Relaxed structures from a DFT study of C at the asymmetric 52.2° grain boundary (3 -4 0)/(2 -11 10) (Σ75) in bcc Mo

They can include metastable forms and reference structures, such as a clean host or a free molecule. Learned potentials proposed many of the starting structures, and made any amorphous part.

A form of the boundary (C8Mo294), relaxed in r2SCAN:
302
Lattice="9.4523 0 -0.0018 -3.1508 15.7539 0.0049 2.9004 -1.1719 31.48" pbc="T T T"
Mo -1.575 7.877 0
Mo 1.575 7.871 0.004
Mo 0.027 5.672 0.302
Mo 3.178 5.68 0.291
Mo 6.327 5.675 0.294
Mo 1.609 3.466 0.599
Mo 4.763 3.496 0.567
Mo 7.915 3.465 0.602
Mo 0.011 1.25 0.928
Mo 3.153 1.253 0.913
Mo 6.328 1.263 0.899
Mo -1.598 14.803 1.288
Mo 1.552 14.814 1.291
Mo 4.707 14.803 1.282
Mo -0.048 12.624 1.619
Mo 3.11 12.61 1.615
Mo 6.258 12.613 1.613
Mo -1.623 10.396 1.9
Mo 1.536 10.378 1.916
Mo 4.688 10.401 1.911
Mo 0.001 8.169 2.203
Mo 3.151 8.166 2.224
Mo 6.288 8.172 2.212
Mo 1.611 5.967 2.532
Mo 4.764 5.982 2.528
Mo 7.92 5.973 2.524
Mo 0.055 3.792 2.798
Mo 3.199 3.829 2.793
Mo 6.37 3.828 2.808
Mo 4.771 1.684 2.952
Mo 1.616 1.564 3.081
Mo 7.908 1.556 3.097
Mo 3.077 15.109 3.541
Mo 6.256 15.103 3.518
Mo 0.021 15.117 3.628
Mo -1.656 12.934 3.823
Mo 1.476 12.884 3.81
Mo 4.644 12.957 3.836
Mo -0.089 10.717 4.073
Mo 3.072 10.677 4.083
Mo 6.209 10.726 4.083
Mo 1.606 8.419 4.404
Mo 4.712 8.459 4.422
Mo 7.846 8.453 4.355
C 4.749 0.413 4.66
Mo 0.089 6.211 4.788
Mo 3.231 6.271 4.832
Mo 6.395 6.262 4.818
Mo 1.705 4.095 5.039
Mo 8.017 4.086 5.036
Mo 3.296 1.916 5.149
Mo 4.873 4.154 5.051
Mo 6.355 1.846 5.188
Mo 0.127 1.871 5.163
Mo -1.791 15.371 5.816
Mo 2.874 13.082 6.027
Mo 6.094 13.27 6.132
Mo 4.452 15.305 6.079
Mo 1.38 10.949 6.224
Mo 4.552 11.038 6.217
Mo 7.683 11.034 6.232
Mo -0.23 13.189 6.19
Mo -0.093 8.729 6.329
Mo 6.261 8.735 6.482
Mo 4.328 -0.247 6.589
Mo 3.18 8.759 6.645
Mo 8.233 1.849 7.226
Mo 2.031 1.842 7.283
Mo 0.287 4.093 7.284
Mo 3.475 4.222 7.265
Mo 6.655 4.305 7.29
Mo 1.789 6.298 7.299
Mo 8.063 6.528 7.268
Mo 4.921 6.623 7.297
Mo 5.154 2.194 7.402
C 2.972 14.644 7.448
Mo 1.137 8.837 8.413
C 6.675 7.544 8.519
Mo 7.88 9.434 8.451
Mo 5.249 10.197 8.494
Mo 2.69 11.073 8.476
Mo 4.254 13.228 8.534
C 2.995 7.614 8.574
Mo -0.018 11.656 8.553
Mo 6.84 12.36 8.556
Mo -1.114 14.658 8.67
Mo 1.459 13.796 8.765
Mo 5.802 15.382 8.826
Mo 6.239 0.294 8.997
Mo 3.518 0.98 9.289
Mo 0.761 1.875 9.442
Mo 7.609 2.703 9.494
Mo 4.992 3.353 9.634
Mo 2.328 4.024 9.605
Mo 9.187 4.878 9.692
Mo 6.547 5.627 9.715
Mo 3.924 6.187 9.856
Mo 1.392 6.909 10.143
Mo 8.311 7.678 10.237
Mo 5.71 8.417 10.312
Mo 3.141 9.099 10.354
Mo 0.47 9.961 10.623
Mo 7.302 10.687 10.69
Mo 4.675 11.412 10.735
Mo 2.061 12.142 10.826
Mo -0.606 12.89 10.891
Mo 6.234 13.626 10.93
Mo 3.609 14.347 11.044
Mo 0.957 15.051 11.18
Mo 1.445 0.033 11.307
Mo 8.241 0.769 11.402
Mo 5.617 1.503 11.539
Mo 2.972 2.233 11.662
Mo 9.785 2.993 11.765
Mo 7.166 3.726 11.851
Mo 4.543 4.451 11.954
Mo 1.922 5.17 12.063
Mo 8.745 5.91 12.176
Mo 6.138 6.645 12.259
Mo 3.547 7.389 12.378
Mo 0.941 8.126 12.515
Mo 7.757 8.869 12.621
Mo 5.14 9.61 12.713
Mo 2.554 10.346 12.82
Mo -0.081 11.095 12.938
Mo 6.74 11.842 13.021
Mo 4.125 12.567 13.1
Mo 1.487 13.294 13.204
Mo -1.155 14.032 13.303
Mo 5.657 14.757 13.4
Mo 6.173 -0.266 13.517
Mo 3.539 0.461 13.632
Mo 10.345 1.192 13.734
Mo 7.715 1.929 13.841
Mo 5.089 2.663 13.947
Mo 2.46 3.394 14.054
Mo 9.284 4.135 14.162
Mo 6.661 4.873 14.27
Mo 4.049 5.604 14.366
Mo 1.436 6.341 14.479
Mo 8.267 7.081 14.585
Mo 5.649 7.818 14.697
Mo 3.043 8.554 14.804
Mo 0.419 9.296 14.915
Mo 7.247 10.037 15.018
Mo 4.63 10.773 15.116
Mo 2.011 11.509 15.223
Mo -0.619 12.247 15.327
Mo 6.201 12.981 15.43
Mo 3.567 13.712 15.53
Mo 0.934 14.44 15.635
Mo 10.9 -0.582 15.739
Mo 8.262 0.15 15.846
Mo 5.629 0.879 15.951
Mo 2.995 1.609 16.051
Mo 9.815 2.344 16.154
Mo 7.185 3.082 16.258
Mo 4.566 3.818 16.365
Mo 1.949 4.553 16.463
Mo 8.777 5.295 16.566
Mo 6.154 6.036 16.677
Mo 3.547 6.772 16.784
Mo 0.929 7.51 16.895
Mo 7.76 8.25 17.002
Mo 5.147 8.987 17.115
Mo 2.535 9.718 17.211
Mo -0.088 10.456 17.318
Mo 6.736 11.196 17.427
Mo 4.107 11.927 17.533
Mo 1.481 12.662 17.64
Mo -1.149 13.399 17.747
Mo 5.657 14.129 17.849
Mo 3.023 14.857 17.964
Mo 3.539 -0.167 18.081
Mo 10.351 0.558 18.178
Mo 7.709 1.296 18.277
Mo 5.071 2.023 18.381
Mo 2.456 2.749 18.46
Mo 9.277 3.495 18.543
Mo 6.642 4.245 18.661
Mo 4.056 4.98 18.767
Mo 1.439 5.722 18.86
Mo 8.255 6.464 18.966
Mo 5.649 7.202 19.103
Mo 3.058 7.945 19.222
Mo 0.451 8.68 19.305
Mo 7.274 9.42 19.418
Mo 4.653 10.14 19.527
Mo 2.03 10.865 19.63
Mo -0.589 11.598 19.716
Mo 6.224 12.357 19.818
Mo 3.579 13.087 19.942
Mo 0.955 13.822 20.079
Mo 7.751 14.557 20.174
Mo 8.239 -0.46 20.301
Mo 5.587 0.243 20.437
Mo 2.962 0.964 20.551
Mo 9.802 1.701 20.589
Mo 7.136 2.449 20.655
Mo 4.521 3.179 20.746
Mo 1.894 3.904 20.791
Mo 8.726 4.63 20.858
Mo 6.055 5.492 21.127
Mo 3.486 6.174 21.168
Mo 0.885 6.912 21.244
Mo 7.804 7.682 21.338
Mo 5.272 8.403 21.624
Mo 2.649 8.964 21.766
Mo 0.009 9.712 21.789
Mo 4.204 11.237 21.847
Mo 6.868 10.567 21.876
Mo 1.587 11.888 21.987
Mo 8.435 12.715 22.038
Mo 5.678 13.611 22.192
Mo 2.957 14.296 22.484
Mo 3.395 -0.791 22.655
Mo 7.737 0.795 22.715
Mo 10.31 -0.068 22.811
Mo 4.942 1.362 22.946
Mo 2.356 2.231 22.925
Mo 9.214 2.935 22.928
C 6.201 6.976 22.907
Mo 6.506 3.517 23.005
Mo 3.947 4.394 22.987
Mo 1.316 5.157 23.03
C 2.521 7.046 22.962
Mo 8.059 5.754 23.068
C 6.224 -0.054 24.033
Mo 4.042 12.396 24.079
Mo 4.275 7.967 24.184
Mo 1.133 8.063 24.212
Mo 7.407 8.292 24.182
Mo 2.541 10.286 24.191
Mo 5.721 10.369 24.216
Mo 8.909 10.498 24.197
Mo 7.165 12.749 24.198
Mo 0.963 12.742 24.254
Mo 6.016 5.831 24.835
Mo 8.019 -0.917 24.887
Mo 2.935 5.855 24.999
Mo 1.513 3.557 25.249
Mo 9.289 5.862 25.152
Mo 3.102 1.32 25.349
Mo 9.426 1.401 25.291
Mo 4.644 3.552 25.264
Mo 7.816 3.642 25.256
Mo 4.745 -0.715 25.401
Mo 6.322 1.509 25.454
Mo 10.987 -0.78 25.664
Mo 2.841 12.744 26.293
Mo 5.9 12.675 26.332
Mo 9.069 12.72 26.317
Mo 4.323 10.437 26.43
Mo 1.179 10.504 26.445
Mo 7.491 10.495 26.442
Mo 5.965 8.32 26.649
Mo 2.801 8.329 26.663
Mo 9.107 8.38 26.693
C 4.447 14.178 26.821
Mo 1.35 6.138 27.126
Mo 4.484 6.132 27.059
Mo 7.59 6.171 27.076
Mo 2.987 3.865 27.398
Mo 6.125 3.914 27.398
Mo 9.285 3.874 27.408
Mo 4.552 1.633 27.645
Mo 7.72 1.707 27.671
Mo 10.852 1.656 27.657
Mo 6.119 -0.518 27.94
Mo 9.175 -0.526 27.853
Mo 2.94 -0.512 27.963
Mo 1.288 13.035 28.384
Mo 7.58 13.027 28.399
Mo 4.426 12.907 28.528
Mo 2.826 10.763 28.673
Mo 5.997 10.762 28.687
Mo 9.141 10.798 28.683
Mo 7.586 8.623 28.949
Mo 1.276 8.617 28.956
Mo 4.432 8.608 28.952
Mo 2.909 6.419 29.269
Mo 6.045 6.425 29.257
Mo 9.195 6.421 29.278
Mo 4.508 4.19 29.57
Mo 7.66 4.212 29.565
Mo 10.819 4.194 29.581
Mo 2.938 1.978 29.868
Mo 6.086 1.981 29.866
Mo 9.244 1.967 29.862
Mo 4.489 -0.212 30.199
Mo 7.644 -0.224 30.19
Mo 10.794 -0.212 30.193
Mo 2.868 13.328 30.582
Mo 6.043 13.337 30.568
Mo 9.185 13.34 30.553
Mo 1.281 11.125 30.879
Mo 4.433 11.095 30.914
Mo 7.587 11.125 30.881
Mo 2.869 8.915 31.186
Mo 6.018 8.91 31.19
Mo 9.17 8.919 31.179
Mo 7.621 6.719 31.477

A form of the boundary (C8Mo294), relaxed in r2SCAN:
302
Lattice="9.4523 0 0.0005 -3.1508 15.7539 -0.0094 2.7295 -1.123 31.448" pbc="T T T"
Mo -1.575 7.877 0
Mo 1.574 7.872 0.005
Mo 4.729 7.863 -0.006
Mo 0.029 5.674 0.311
Mo 3.18 5.68 0.302
Mo 6.327 5.675 0.308
Mo 1.615 3.467 0.615
Mo 4.765 3.469 0.617
Mo 7.914 3.465 0.622
Mo 0.014 1.252 0.933
Mo 3.172 1.253 0.932
Mo 6.317 1.254 0.935
Mo -1.598 14.806 1.263
Mo 1.555 14.81 1.273
Mo 4.7 14.807 1.276
Mo -0.047 12.619 1.589
Mo 3.105 12.61 1.595
Mo 6.256 12.617 1.586
Mo -1.625 10.402 1.887
Mo 1.531 10.398 1.9
Mo 4.68 10.408 1.899
Mo -0.001 8.179 2.199
Mo 3.147 8.173 2.219
Mo 6.284 8.178 2.209
Mo 1.612 5.971 2.537
Mo 4.762 5.989 2.531
Mo 7.917 5.983 2.526
Mo 0.06 3.795 2.809
Mo 3.215 3.815 2.803
Mo 6.363 3.817 2.816
Mo 1.627 1.562 3.093
Mo 4.781 1.569 3.111
Mo 7.916 1.556 3.121
Mo -0.035 15.114 3.515
Mo 3.116 15.109 3.512
Mo 6.254 15.113 3.49
Mo -1.656 12.949 3.795
Mo 1.48 12.964 3.806
Mo 4.65 12.968 3.814
Mo -0.092 10.741 4.057
Mo 3.066 10.697 4.067
Mo 6.205 10.743 4.067
Mo 7.835 8.47 4.343
Mo 1.596 8.444 4.396
Mo 4.697 8.476 4.413
Mo 0.084 6.229 4.794
Mo 3.221 6.289 4.82
Mo 6.387 6.271 4.824
Mo 1.711 4.091 5.039
Mo 8.02 4.12 5.036
Mo 4.865 4.166 5.038
Mo 0.148 1.875 5.172
Mo 6.423 1.926 5.201
Mo 3.298 1.957 5.158
Mo -1.676 15.396 5.742
Mo 1.46 15.461 5.936
Mo 2.914 13.09 6.002
Mo 4.489 15.371 6.004
Mo -0.221 13.206 6.133
Mo 6.117 13.294 6.102
Mo 1.365 10.981 6.204
Mo 4.553 11.059 6.209
Mo 7.679 11.062 6.212
Mo -0.121 8.756 6.319
Mo 6.235 8.771 6.465
Mo 3.147 8.79 6.64
Mo 8.234 1.901 7.231
Mo 1.764 6.342 7.248
Mo 2.029 1.823 7.289
Mo 5.134 2.235 7.345
Mo 0.284 4.125 7.276
Mo 3.459 4.264 7.256
Mo 6.639 4.327 7.301
Mo 4.903 6.645 7.272
Mo 8.039 6.567 7.282
C -0.073 15.282 7.327
C 2.987 14.732 7.366
Mo 1.089 8.871 8.401
Mo 7.824 9.45 8.443
C 6.615 7.568 8.508
Mo 5.169 10.186 8.489
Mo 2.607 11.135 8.455
Mo -0.097 11.679 8.54
Mo 6.738 12.343 8.537
Mo 4.177 13.254 8.499
Mo 1.355 13.949 8.514
C 2.939 7.639 8.567
Mo -1.342 14.6 8.803
Mo 5.666 15.407 8.852
Mo 6.181 0.354 8.98
Mo 3.492 0.957 9.251
Mo 0.691 1.892 9.428
Mo 7.543 2.72 9.492
Mo 4.929 3.349 9.608
Mo 2.271 4.029 9.583
Mo 9.12 4.886 9.68
Mo 6.48 5.64 9.706
Mo 3.861 6.198 9.836
Mo 1.318 6.917 10.118
Mo 8.244 7.692 10.226
Mo 5.641 8.429 10.308
Mo 3.068 9.106 10.331
Mo 0.395 9.982 10.604
Mo 7.217 10.695 10.682
Mo 4.584 11.42 10.724
Mo 1.98 12.176 10.792
Mo -0.683 12.899 10.864
Mo 6.11 13.621 10.956
Mo 3.497 14.364 11.011
Mo 0.874 15.059 11.153
Mo 1.361 0.046 11.297
Mo 8.16 0.781 11.386
Mo 5.537 1.519 11.523
Mo 2.897 2.235 11.629
Mo 9.71 3.003 11.75
Mo 7.089 3.739 11.839
Mo 4.467 4.458 11.931
Mo 1.851 5.181 12.042
Mo 8.671 5.921 12.16
Mo 6.062 6.656 12.244
Mo 3.469 7.398 12.364
Mo 0.868 8.138 12.493
Mo 7.681 8.881 12.609
Mo 5.055 9.621 12.701
Mo 2.469 10.361 12.8
Mo -0.161 11.105 12.922
Mo 6.657 11.851 13.008
Mo 4.029 12.573 13.089
Mo 1.401 13.308 13.183
Mo -1.24 14.041 13.288
Mo 5.568 14.768 13.384
Mo 6.089 -0.257 13.498
Mo 3.457 0.47 13.615
Mo 10.264 1.206 13.721
Mo 7.633 1.94 13.826
Mo 5.007 2.673 13.926
Mo 2.382 3.405 14.035
Mo 9.207 4.148 14.145
Mo 6.582 4.884 14.254
Mo 3.969 5.615 14.348
Mo 1.356 6.352 14.461
Mo 8.19 7.093 14.568
Mo 5.568 7.828 14.683
Mo 2.959 8.564 14.789
Mo 0.338 9.309 14.896
Mo 7.163 10.047 15.004
Mo 4.546 10.781 15.1
Mo 1.928 11.519 15.207
Mo -0.701 12.258 15.312
Mo 6.114 12.99 15.414
Mo 3.484 13.723 15.514
Mo 0.853 14.452 15.614
Mo 7.667 15.183 15.715
Mo 8.18 0.16 15.833
Mo 5.549 0.89 15.933
Mo 2.918 1.623 16.034
Mo 9.734 2.354 16.135
Mo 7.105 3.094 16.24
Mo 4.487 3.831 16.347
Mo 1.869 4.565 16.444
Mo 8.695 5.303 16.551
Mo 6.074 6.048 16.658
Mo 3.464 6.784 16.764
Mo 0.843 7.519 16.879
Mo 7.677 8.261 16.986
Mo 5.064 8.998 17.099
Mo 2.451 9.728 17.193
Mo -0.174 10.465 17.302
Mo 6.651 11.207 17.412
Mo 4.026 11.94 17.521
Mo 1.4 12.673 17.621
Mo -1.231 13.407 17.727
Mo 5.575 14.142 17.833
Mo 2.943 14.869 17.949
Mo 3.465 -0.156 18.064
Mo 10.273 0.571 18.16
Mo 7.632 1.305 18.265
Mo 5.004 2.039 18.358
Mo 2.376 2.761 18.439
Mo 9.194 3.507 18.525
Mo 6.564 4.252 18.648
Mo 3.978 4.992 18.746
Mo 1.352 5.732 18.838
Mo 8.165 6.475 18.954
Mo 5.564 7.215 19.084
Mo 2.97 7.956 19.203
Mo 0.362 8.692 19.287
Mo 7.181 9.432 19.405
Mo 4.566 10.154 19.516
Mo 1.943 10.873 19.608
Mo -0.678 11.609 19.698
Mo 6.136 12.378 19.818
Mo 3.496 13.093 19.924
Mo 0.873 13.832 20.061
Mo 7.672 14.566 20.15
Mo 8.159 -0.447 20.294
Mo 5.536 0.248 20.436
Mo 2.922 0.991 20.491
Mo 9.715 1.714 20.583
Mo 7.052 2.436 20.656
Mo 4.449 3.193 20.724
Mo 1.816 3.917 20.766
Mo 8.638 4.63 20.843
Mo 5.965 5.506 21.117
Mo 3.391 6.184 21.139
Mo 0.788 6.921 21.221
Mo 7.715 7.695 21.33
Mo 5.172 8.414 21.611
Mo 2.552 8.973 21.741
Mo -0.088 9.727 21.767
Mo 4.104 11.263 21.839
Mo 6.761 10.583 21.864
Mo 1.49 11.892 21.956
Mo 8.342 12.721 22.019
Mo 5.541 13.655 22.196
Mo 2.852 14.259 22.467
Mo 3.367 -0.794 22.595
Mo 10.374 0.013 22.644
Mo 7.678 0.664 22.933
Mo 4.856 1.358 22.948
Mo 2.295 2.269 22.91
Mo 9.129 2.934 22.908
C 2.418 7.045 22.939
C 6.094 6.974 22.88
Mo 6.425 3.478 22.992
Mo 3.863 4.427 22.958
Mo 1.209 5.162 23.004
Mo 7.943 5.741 23.046
C 9.106 -0.67 24.12
C 6.045 -0.119 24.081
Mo 2.394 10.285 24.146
Mo 3.899 12.377 24.102
Mo 0.993 8.045 24.166
Mo 4.13 7.968 24.175
Mo 7.269 8.271 24.199
Mo 5.574 10.349 24.191
Mo 8.749 10.488 24.171
Mo 0.798 12.712 24.216
Mo 7.004 12.79 24.158
Mo 5.885 5.822 24.807
Mo 2.798 5.841 24.982
Mo 9.154 5.857 25.128
Mo 1.354 3.55 25.236
Mo 4.48 3.553 25.238
Mo 7.668 3.632 25.244
Mo 2.916 1.319 25.346
Mo 9.254 1.407 25.315
Mo 4.544 -0.758 25.443
Mo 6.119 1.522 25.446
Mo 7.572 -0.849 25.511
Mo 10.709 -0.784 25.706
Mo 2.609 12.687 26.246
Mo 5.734 12.655 26.289
Mo 8.885 12.738 26.275
Mo 4.167 10.446 26.41
Mo 1.013 10.493 26.411
Mo 7.322 10.521 26.409
Mo 2.645 8.342 26.623
Mo 5.811 8.324 26.627
Mo 8.949 8.384 26.654
Mo 4.336 6.137 27.034
Mo 1.197 6.143 27.104
Mo 7.437 6.168 27.051
Mo 2.827 3.869 27.38
Mo 5.967 3.915 27.38
Mo 9.124 3.871 27.39
Mo 4.382 1.644 27.633
Mo 7.553 1.649 27.642
Mo 10.689 1.664 27.652
Mo 5.917 -0.496 27.935
Mo 9.068 -0.501 27.933
Mo 2.778 -0.5 27.957
Mo 4.251 13.043 28.336
Mo 1.117 13.056 28.326
Mo 7.405 13.05 28.354
Mo 2.67 10.795 28.631
Mo 5.818 10.798 28.644
Mo 8.972 10.817 28.638
Mo 1.116 8.63 28.921
Mo 4.271 8.624 28.916
Mo 7.42 8.642 28.91
Mo 2.749 6.434 29.239
Mo 5.886 6.439 29.228
Mo 9.034 6.433 29.248
Mo 4.353 4.204 29.548
Mo 7.502 4.214 29.548
Mo 10.658 4.21 29.56
Mo 2.776 1.995 29.861
Mo 5.928 2.002 29.853
Mo 9.08 1.994 29.859
Mo 4.332 -0.195 30.172
Mo 7.478 -0.198 30.174
Mo 10.63 -0.193 30.184
Mo 2.716 13.358 30.512
Mo 5.861 13.359 30.515
Mo 9.018 13.36 30.515
Mo 1.119 11.148 30.825
Mo 4.268 11.144 30.83
Mo 7.417 11.145 30.833
Mo 2.706 8.937 31.139
Mo 5.853 8.932 31.145
Mo 9.004 8.938 31.136

A form of the boundary (C8Mo294), relaxed in r2SCAN:
302
Lattice="9.4523 0 -0.003 -3.1508 15.7539 0.0146 2.9158 -1.2069 31.4956" pbc="T T T"
Mo 1.572 7.868 0.009
Mo 4.729 7.886 0.003
Mo 0.029 5.663 0.322
Mo 3.182 5.664 0.314
Mo 6.33 5.667 0.315
Mo 1.617 3.452 0.634
Mo 4.768 3.464 0.625
Mo 7.916 3.459 0.628
Mo 0.013 1.246 0.939
Mo 3.169 1.244 0.933
Mo 6.312 1.255 0.939
Mo -1.599 14.804 1.272
Mo 1.549 14.808 1.282
Mo 4.697 14.808 1.274
Mo -0.047 12.623 1.588
Mo 3.1 12.626 1.593
Mo 6.258 12.626 1.581
Mo -1.621 10.41 1.877
Mo 1.529 10.409 1.891
Mo 4.682 10.445 1.851
Mo 0.005 8.177 2.198
Mo 3.136 8.176 2.185
Mo 6.305 8.184 2.177
Mo 4.764 5.986 2.54
Mo 7.921 5.973 2.539
Mo 1.616 5.959 2.55
Mo 0.067 3.787 2.821
Mo 3.218 3.807 2.818
Mo 6.368 3.817 2.828
Mo 1.622 1.547 3.093
Mo 7.916 1.547 3.113
Mo 4.774 1.56 3.102
Mo -0.046 15.095 3.541
Mo 6.247 15.102 3.504
Mo 3.078 15.108 3.557
Mo -1.66 12.938 3.805
Mo 1.461 12.961 3.833
Mo 4.634 12.972 3.815
Mo -0.089 10.732 4.06
Mo 3.053 10.717 4.057
Mo 6.224 10.765 4.061
Mo 4.705 8.615 4.234
Mo 7.849 8.472 4.333
Mo 1.613 8.438 4.38
Mo 0.11 6.214 4.817
Mo 6.366 6.263 4.844
Mo 3.267 6.274 4.88
Mo 4.88 4.078 5.048
Mo 8.039 4.091 5.049
Mo 1.733 4.055 5.057
Mo 0.149 1.858 5.168
Mo 3.291 1.872 5.163
Mo 6.427 1.892 5.185
Mo -1.746 15.359 5.77
C 4.749 7.369 5.891
Mo 2.888 13.07 6.03
Mo 4.419 15.335 6.025
Mo 6.095 13.27 6.113
Mo 1.387 10.938 6.21
Mo 4.559 11.032 6.192
Mo 7.693 11.028 6.228
Mo -0.234 13.197 6.168
Mo -0.091 8.719 6.315
Mo 6.275 8.689 6.477
Mo 1.235 15.458 6.456
Mo 3.22 8.716 6.66
Mo 8.263 1.841 7.245
Mo 2.032 1.8 7.284
Mo 5.163 2.101 7.339
Mo 0.306 4.068 7.303
Mo 3.482 4.153 7.297
Mo 6.678 4.255 7.298
Mo 8.148 6.498 7.326
Mo 1.809 6.23 7.37
C 3.002 14.651 7.426
Mo 5.053 6.398 7.645
Mo 1.121 8.804 8.405
C 6.731 7.519 8.539
Mo 7.885 9.429 8.468
Mo 5.266 10.215 8.475
Mo 2.696 11.057 8.459
Mo -0.012 11.645 8.538
Mo 6.847 12.363 8.537
Mo 4.261 13.234 8.522
C 2.965 7.599 8.616
Mo 1.452 13.815 8.692
Mo -1.099 14.654 8.659
Mo 5.808 15.378 8.83
Mo 6.241 0.292 8.993
Mo 3.53 0.981 9.285
Mo 0.773 1.859 9.457
Mo 7.618 2.684 9.505
Mo 5.008 3.37 9.626
Mo 2.332 3.998 9.64
Mo 9.213 4.846 9.723
Mo 6.636 5.593 9.82
Mo 3.893 6.181 9.958
Mo 1.376 6.905 10.176
Mo 8.315 7.672 10.265
Mo 5.707 8.388 10.296
Mo 3.143 9.09 10.34
Mo 0.477 9.956 10.618
Mo 7.308 10.684 10.688
Mo 4.682 11.404 10.725
Mo 2.069 12.134 10.811
Mo -0.595 12.887 10.873
Mo 6.243 13.624 10.923
Mo 3.609 14.34 11.032
Mo 0.966 15.045 11.171
Mo 1.457 0.026 11.31
Mo 8.246 0.757 11.408
Mo 5.623 1.498 11.539
Mo 2.981 2.221 11.672
Mo 9.79 2.979 11.789
Mo 7.173 3.708 11.875
Mo 4.554 4.431 11.978
Mo 1.918 5.153 12.095
Mo 8.752 5.899 12.205
Mo 6.138 6.638 12.287
Mo 3.549 7.39 12.408
Mo 0.945 8.124 12.529
Mo 7.76 8.865 12.627
Mo 5.145 9.604 12.709
Mo 2.559 10.347 12.813
Mo -0.075 11.093 12.932
Mo 6.747 11.838 13.014
Mo 4.132 12.562 13.092
Mo 1.494 13.289 13.196
Mo -1.146 14.026 13.302
Mo 5.662 14.748 13.398
Mo 6.179 -0.277 13.52
Mo 3.546 0.452 13.64
Mo 10.351 1.18 13.746
Mo 7.718 1.915 13.856
Mo 5.092 2.649 13.966
Mo 2.466 3.381 14.075
Mo 9.285 4.121 14.186
Mo 6.666 4.86 14.291
Mo 4.051 5.593 14.39
Mo 1.439 6.332 14.496
Mo 8.271 7.074 14.597
Mo 5.655 7.814 14.709
Mo 3.05 8.551 14.809
Mo 0.426 9.292 14.914
Mo 7.253 10.035 15.015
Mo 4.636 10.77 15.112
Mo 2.02 11.506 15.216
Mo -0.612 12.243 15.324
Mo 6.207 12.977 15.427
Mo 3.574 13.706 15.532
Mo 0.942 14.432 15.639
Mo 10.905 -0.59 15.746
Mo 8.276 0.115 15.869
Mo 5.644 0.841 15.976
Mo 3.01 1.57 16.08
Mo 9.829 2.304 16.184
Mo 7.197 3.041 16.292
Mo 4.581 3.777 16.395
Mo 1.964 4.512 16.492
Mo 8.792 5.255 16.593
Mo 6.167 5.996 16.698
Mo 3.562 6.733 16.799
Mo 0.946 7.473 16.91
Mo 7.778 8.215 17.012
Mo 5.166 8.954 17.118
Mo 2.552 9.687 17.216
Mo -0.068 10.426 17.322
Mo 6.751 11.166 17.432
Mo 4.125 11.898 17.541
Mo 1.499 12.632 17.651
Mo -1.133 13.367 17.761
Mo 5.672 14.095 17.867
Mo 3.038 14.824 17.987
Mo 3.555 -0.201 18.109
Mo 10.363 0.521 18.205
Mo 7.723 1.258 18.311
Mo 5.085 1.985 18.415
Mo 2.47 2.709 18.493
Mo 9.292 3.454 18.576
Mo 6.658 4.2 18.694
Mo 4.072 4.943 18.798
Mo 1.457 5.682 18.88
Mo 8.272 6.423 18.978
Mo 5.669 7.157 19.099
Mo 3.079 7.909 19.22
Mo 0.465 8.648 19.302
Mo 7.3 9.394 19.413
Mo 4.664 10.116 19.53
Mo 2.044 10.839 19.633
Mo -0.573 11.568 19.719
Mo 6.236 12.326 19.836
Mo 3.594 13.049 19.968
Mo 0.971 13.79 20.1
Mo 7.761 14.521 20.197
Mo 8.251 -0.498 20.336
Mo 5.608 0.207 20.475
Mo 2.974 0.923 20.584
Mo 9.812 1.66 20.634
Mo 7.148 2.413 20.696
Mo 4.535 3.143 20.783
Mo 1.91 3.863 20.819
Mo 8.74 4.591 20.889
Mo 6.075 5.457 21.167
Mo 3.51 6.159 21.211
Mo 0.902 6.875 21.242
Mo 7.842 7.642 21.331
Mo 5.324 8.366 21.55
Mo 2.581 8.954 21.687
Mo 0.005 9.701 21.785
Mo 6.885 10.549 21.868
Mo 4.21 11.177 21.881
Mo 1.6 11.863 22.002
Mo 8.444 12.688 22.05
Mo 5.687 13.566 22.222
Mo 2.976 14.255 22.514
Mo 3.409 -0.831 22.677
Mo 10.316 -0.107 22.849
Mo 7.765 0.732 22.815
C 6.252 6.948 22.892
Mo 4.956 1.313 22.986
Mo 2.37 2.184 22.97
Mo 9.23 2.903 22.969
Mo 6.522 3.49 23.049
Mo 3.951 4.332 23.033
Mo 1.332 5.118 23.04
C 2.486 7.028 22.969
Mo 8.096 5.743 23.102
Mo 4.164 8.149 23.862
C 6.215 -0.104 24.081
Mo 7.408 8.317 24.138
Mo 1.069 8.049 24.181
Mo 2.539 10.292 24.21
Mo 5.735 10.394 24.21
Mo 8.912 10.479 24.204
Mo 4.054 12.446 24.169
Mo 7.186 12.747 24.223
Mo 0.955 12.706 24.262
Mo 5.997 5.832 24.847
Mo 2.942 5.858 25.031
Mo 7.982 -0.911 25.051
Mo 9.308 5.828 25.193
Mo 9.452 1.35 25.34
Mo 1.524 3.519 25.28
Mo 4.659 3.515 25.316
Mo 7.83 3.609 25.297
Mo 3.122 1.277 25.394
Mo 4.798 -0.788 25.482
Mo 6.329 1.477 25.477
C 4.468 7.178 25.617
Mo 10.964 -0.812 25.737
Mo 2.79 12.655 26.322
Mo 5.926 12.675 26.344
Mo 9.069 12.689 26.34
Mo 1.179 10.456 26.459
Mo 4.338 10.469 26.459
Mo 7.484 10.492 26.451
Mo 5.95 8.273 26.628
Mo 2.851 8.285 26.663
Mo 9.107 8.333 26.69
Mo 7.604 6.109 27.127
Mo 1.368 6.075 27.175
Mo 4.512 5.932 27.274
Mo 2.993 3.782 27.446
Mo 9.307 3.815 27.448
Mo 6.165 3.83 27.451
Mo 4.583 1.575 27.692
Mo 7.756 1.586 27.675
Mo 10.878 1.609 27.702
Mo 2.971 -0.555 28.003
Mo 6.139 -0.561 27.95
Mo 9.264 -0.548 27.966
Mo 1.301 13 28.394
Mo 4.444 12.987 28.405
Mo 7.595 13 28.414
Mo 2.849 10.73 28.679
Mo 5.999 10.74 28.689
Mo 9.15 10.76 28.686
Mo 1.296 8.574 28.968
Mo 4.453 8.561 28.967
Mo 7.601 8.588 28.957
Mo 2.913 6.363 29.33
Mo 6.081 6.371 29.322
Mo 9.213 6.37 29.31
Mo 7.688 4.139 29.616
Mo 10.838 4.137 29.63
Mo 4.535 4.102 29.656
Mo 2.96 1.921 29.926
Mo 6.117 1.921 29.914
Mo 9.264 1.924 29.92
Mo 4.521 -0.261 30.233
Mo 7.669 -0.261 30.225
Mo 10.816 -0.257 30.236
Mo 2.905 13.292 30.568
Mo 6.048 13.303 30.574
Mo 9.204 13.301 30.568
Mo 1.301 11.088 30.88
Mo 4.449 11.083 30.883
Mo 7.6 11.095 30.873
Mo 2.887 8.88 31.192
Mo 6.035 8.883 31.193
Mo 9.188 8.884 31.186
Mo 1.34 6.67 31.496
